Relaxed structures: I4/mcm Mo2B(101) on R-3m PtCoO2(01-12)

5 cells of Mo2B(101) on 6 of PtCoO2(01-12), with [010] along [2-1-10]; the film is strained by +1.8% and +1.3% in the plane and −1.0% along its normal. The learned potential PET-MAD placed the film on the substrate, for up to three pairs of terminations. DFT then relaxed up to 6 Å on each side of the interface, with the rest of the substrate held and the rest of the film rigid, and the same atoms of each slab alone.

The interface (35 B, 30 Co, 70 Mo, 60 O and 30 Pt atoms), relaxed in r2SCAN+rVV10:
225
Lattice="-5.6307 0 0 -2.8154 -18.4746 0 0 0 36" pbc="T T F"
O -7.036 -16.061 6.509
O -4.221 -16.061 6.509
O -7.036 -9.903 6.509
O -4.221 -9.903 6.509
O -4.221 -3.745 6.509
O -1.406 -3.745 6.509
Co -5.628 -14.985 7.02
Co -2.812 -14.985 7.02
Co -5.628 -8.827 7.02
Co -2.812 -8.827 7.02
Co -5.628 -2.669 7.02
Co -2.812 -2.669 7.02
Pt -7.037 -17.94 7.064
Pt -4.222 -17.94 7.064
Pt -7.037 -11.782 7.064
Pt -4.222 -11.782 7.064
Pt -4.222 -5.624 7.064
Pt -1.406 -5.624 7.064
O -7.036 -13.752 7.476
O -4.221 -13.752 7.476
O -4.22 -7.594 7.476
O -1.405 -7.594 7.476
O -4.22 -1.436 7.476
O -1.405 -1.436 7.476
O -5.63 -15.382 8.825
O -2.815 -15.382 8.825
O -5.63 -9.224 8.825
O -2.815 -9.224 8.825
O -5.63 -3.066 8.825
O -2.815 -3.066 8.825
Co -7.038 -14.237 9.325
Co -4.223 -14.237 9.325
Co -4.223 -8.079 9.325
Co -1.407 -8.079 9.325
Co -4.223 -1.921 9.325
Co -1.407 -1.921 9.325
Pt -5.632 -17.32 9.368
Pt -2.816 -17.32 9.368
Pt -5.632 -11.162 9.368
Pt -2.816 -11.162 9.368
Pt -5.632 -5.003 9.368
Pt -2.816 -5.003 9.368
O -5.63 -13.098 9.862
O -2.815 -13.098 9.862
O -5.63 -6.94 9.862
O -2.815 -6.94 9.862
O -5.63 -0.782 9.862
O -2.815 -0.782 9.862
O -7.037 -14.747 11.152
O -4.222 -14.747 11.152
O -4.222 -8.589 11.152
O -1.407 -8.589 11.152
O -4.222 -2.43 11.152
O -1.407 -2.43 11.152
Pt -7.038 -16.683 11.674
Pt -4.223 -16.683 11.674
Co -5.631 -13.604 11.674
Co -2.815 -13.604 11.674
Pt -7.038 -10.524 11.674
Pt -4.223 -10.524 11.674
Co -5.631 -7.445 11.674
Co -2.815 -7.445 11.674
Pt -4.223 -4.366 11.674
Pt -1.408 -4.366 11.674
Co -5.631 -1.287 11.674
Co -2.815 -1.287 11.674
O -7.041 -12.453 12.214
O -4.226 -12.453 12.205
O -4.223 -6.293 12.181
O -1.41 -6.293 12.191
O -4.222 -0.134 12.213
O -1.409 -0.134 12.212
O -5.651 -14.095 13.514
O -2.835 -14.094 13.51
O -5.643 -7.943 13.48
O -2.817 -7.944 13.481
O -5.632 -1.776 13.502
O -2.814 -1.778 13.505
Pt -2.803 -9.893 13.946
Pt -5.655 -16.028 14.043
Pt -2.817 -16.032 14.014
Co -4.25 -12.928 14.046
Pt -5.672 -9.888 13.966
Co -4.232 -6.777 14.002
Co -1.415 -6.794 14.018
Pt -5.637 -3.721 13.969
Pt -2.816 -3.72 13.982
Co -7.062 -12.94 14.06
Co -4.222 -0.63 14.055
Co -1.408 -0.625 14.058
O -2.831 -11.784 14.538
O -5.639 -5.638 14.488
O -2.823 -5.641 14.517
O -5.639 -17.957 14.597
O -2.81 -17.959 14.558
O -5.669 -11.782 14.557
O -4.246 -7.275 15.803
O -1.421 -7.311 15.846
O -4.284 -13.385 15.892
O -4.212 -1.168 15.911
O -1.401 -1.124 15.904
O -7.088 -13.399 15.958
Pt -4.227 -9.214 16.115
Pt -4.251 -15.312 16.346
Pt -4.213 -3.174 16.321
Pt -1.423 -3.055 16.338
Pt -1.444 -9.235 16.383
Co -5.645 -6.171 16.413
Co -2.851 -6.181 16.409
Co -8.419 -18.468 16.468
Pt -7.084 -15.325 16.537
Co -5.664 -12.263 16.529
Co -2.907 -12.27 16.498
Co -2.819 -0.002 16.492
O -4.181 -17.28 16.757
O -1.437 -4.997 16.771
O -4.257 -11.055 16.909
O -7.059 -17.304 16.959
O -4.244 -5.095 16.96
O -7.144 -11.154 17.081
Mo -7.173 -13.034 18.504
Mo -4.439 -9.568 18.542
Mo -4.434 -1.953 18.513
Mo -4.549 -16.774 18.619
Mo -1.466 -5.713 18.595
B -2.59 -0.547 18.728
Mo -4.354 -6.223 18.819
B -2.563 -15.018 18.877
Mo -4.448 -13.742 18.894
Mo -7.15 -17.489 18.982
Mo -1.578 -10.102 19.015
B -2.559 -7.67 18.97
Mo -1.637 -2.69 19.011
B -5.393 -11.473 19.131
B -5.388 -3.961 19.105
Mo -0.753 -0.439 20.134
Mo -6.314 -15.215 20.205
Mo -3.466 -11.585 20.232
Mo -6.267 -7.869 20.188
Mo -3.466 -4.14 20.22
B -2.605 -13.825 20.414
B -2.582 -6.429 20.499
B -5.416 -2.681 20.514
B -5.426 -10.134 20.57
B -5.431 -17.353 20.693
Mo -3.498 -15.959 20.775
Mo -3.542 -8.575 20.77
Mo -3.549 -1.144 20.791
Mo -6.381 -12.312 20.892
Mo -6.359 -4.867 20.891
Mo -4.434 -13.748 22.003
Mo -1.642 -10.015 22.027
Mo -4.427 -6.325 21.987
Mo -1.639 -2.607 22.031
Mo -7.284 -17.424 22.055
B -5.385 -16.018 22.184
B -5.393 -8.553 22.23
B -5.399 -1.171 22.191
B -2.601 -12.228 22.291
B -2.597 -4.833 22.278
Mo -4.376 -18.125 22.612
Mo -7.231 -14.421 22.581
Mo -4.415 -10.706 22.616
Mo -1.585 -7.032 22.589
Mo -4.414 -3.288 22.599
Mo -3.581 -15.808 23.765
Mo -6.396 -12.113 23.765
Mo -3.581 -8.418 23.765
Mo -0.766 -4.723 23.765
Mo -3.581 -1.028 23.765
B -8.198 -17.895 24.23
B -5.382 -14.2 24.23
B -2.567 -10.505 24.23
B -5.382 -6.81 24.23
B -2.567 -3.115 24.23
Mo -6.295 -16.485 24.338
Mo -3.48 -12.79 24.338
Mo -6.295 -9.095 24.338
Mo -3.48 -5.4 24.338
Mo -0.664 -1.705 24.338
Mo -4.478 -18.005 25.589
Mo -7.293 -14.31 25.589
Mo -4.478 -10.615 25.589
Mo -1.662 -6.92 25.589
Mo -4.478 -3.225 25.589
B -2.572 -16.624 25.714
B -5.388 -12.929 25.714
B -2.572 -9.235 25.714
B -5.388 -5.54 25.714
B -2.572 -1.845 25.714
Mo -4.387 -15.017 26.187
Mo -7.202 -11.322 26.187
Mo -4.387 -7.628 26.187
Mo -1.571 -3.933 26.187
Mo -4.387 -0.238 26.187
Mo -6.405 -16.365 27.311
Mo -3.59 -12.67 27.311
Mo -6.405 -8.975 27.311
Mo -3.59 -5.28 27.311
Mo -0.775 -1.586 27.311
B -5.407 -18.453 27.755
B -2.592 -14.758 27.755
B -5.407 -11.063 27.755
B -2.592 -7.368 27.755
B -5.407 -3.673 27.755
Mo -3.46 -17.098 27.948
Mo -6.275 -13.403 27.948
Mo -3.46 -9.708 27.948
Mo -6.275 -6.013 27.948
Mo -3.46 -2.318 27.948
Mo -4.467 -14.918 29.094
Mo -7.282 -11.223 29.094
Mo -4.467 -7.529 29.094
Mo -1.652 -3.834 29.094
Mo -4.467 -0.139 29.094
B -5.414 -17.235 29.241
B -2.599 -13.54 29.241
B -5.414 -9.845 29.241
B -2.599 -6.15 29.241
B -5.414 -2.455 29.241
Mo -7.111 -15.613 29.541
Mo -4.296 -11.918 29.541
Mo -1.481 -8.223 29.541
Mo -4.296 -4.528 29.541
Mo -1.481 -0.834 29.541

The strained slab of I4/mcm Mo2B(101) alone (35 B and 70 Mo atoms), relaxed in r2SCAN+rVV10:
105
Lattice="-5.6307 0 0 -2.8154 -18.4746 0 0 0 24" pbc="T T F"
Mo -4.383 -16.712 6.547
Mo -7.199 -13.017 6.547
Mo -4.384 -9.323 6.547
Mo -1.568 -5.628 6.547
Mo -4.384 -1.933 6.548
B -2.651 -15.092 6.791
B -5.466 -11.397 6.791
B -2.651 -7.702 6.791
B -5.466 -4.008 6.79
B -2.651 -0.312 6.791
Mo -7.296 -17.412 7.016
Mo -4.48 -13.717 7.016
Mo -1.665 -10.022 7.016
Mo -4.481 -6.327 7.016
Mo -1.665 -2.632 7.016
Mo -6.349 -15.229 8.087
Mo -3.534 -11.535 8.087
Mo -6.349 -7.84 8.087
Mo -3.534 -4.145 8.087
Mo -0.718 -0.45 8.087
B -5.451 -17.502 8.426
B -2.636 -13.807 8.426
B -5.451 -10.112 8.426
B -2.636 -6.418 8.426
B -5.451 -2.722 8.427
Mo -3.593 -15.955 8.748
Mo -6.408 -12.26 8.748
Mo -3.593 -8.565 8.748
Mo -0.778 -4.87 8.748
Mo -3.593 -1.175 8.748
Mo -7.301 -17.405 9.932
Mo -4.486 -13.71 9.932
Mo -1.67 -10.015 9.932
Mo -4.486 -6.32 9.932
Mo -1.671 -2.625 9.932
B -5.449 -15.939 10.152
B -2.634 -12.244 10.152
B -5.449 -8.549 10.152
B -2.634 -4.854 10.152
B -5.449 -1.16 10.152
Mo -4.44 -18.089 10.513
Mo -7.255 -14.394 10.513
Mo -4.44 -10.699 10.513
Mo -1.625 -7.004 10.513
Mo -4.44 -3.309 10.514
Mo -3.626 -15.791 11.682
Mo -6.441 -12.096 11.682
Mo -3.626 -8.402 11.682
Mo -0.81 -4.707 11.682
Mo -3.626 -1.012 11.682
B -8.242 -17.878 12.148
B -5.427 -14.184 12.148
B -2.612 -10.489 12.148
B -5.427 -6.794 12.148
B -2.612 -3.099 12.148
Mo -6.34 -16.469 12.255
Mo -3.525 -12.774 12.255
Mo -6.34 -9.079 12.255
Mo -3.525 -5.384 12.255
Mo -0.709 -1.689 12.255
Mo -4.522 -17.989 13.507
Mo -7.338 -14.294 13.507
Mo -4.522 -10.599 13.507
Mo -1.707 -6.904 13.507
Mo -4.522 -3.209 13.507
B -2.617 -16.608 13.632
B -5.433 -12.913 13.632
B -2.617 -9.218 13.632
B -5.433 -5.523 13.632
B -2.617 -1.828 13.632
Mo -4.431 -15.001 14.105
Mo -7.247 -11.306 14.105
Mo -4.431 -7.611 14.105
Mo -1.616 -3.916 14.105
Mo -4.431 -0.221 14.105
Mo -6.45 -16.349 15.228
Mo -3.635 -12.654 15.228
Mo -6.45 -8.959 15.228
Mo -3.635 -5.264 15.228
Mo -0.819 -1.569 15.228
B -5.452 -18.436 15.673
B -2.637 -14.742 15.673
B -5.452 -11.047 15.673
B -2.637 -7.352 15.673
B -5.452 -3.657 15.673
Mo -3.505 -17.081 15.865
Mo -6.32 -13.386 15.865
Mo -3.505 -9.691 15.865
Mo -6.32 -5.996 15.865
Mo -3.505 -2.301 15.865
Mo -4.512 -14.902 17.011
Mo -7.327 -11.207 17.011
Mo -4.512 -7.512 17.011
Mo -1.696 -3.817 17.011
Mo -4.512 -0.122 17.011
B -5.459 -17.218 17.158
B -2.644 -13.523 17.158
B -5.459 -9.828 17.158
B -2.644 -6.133 17.158
B -5.459 -2.438 17.158
Mo -7.156 -15.597 17.458
Mo -4.341 -11.902 17.458
Mo -1.525 -8.207 17.458
Mo -4.341 -4.512 17.458
Mo -1.525 -0.817 17.458
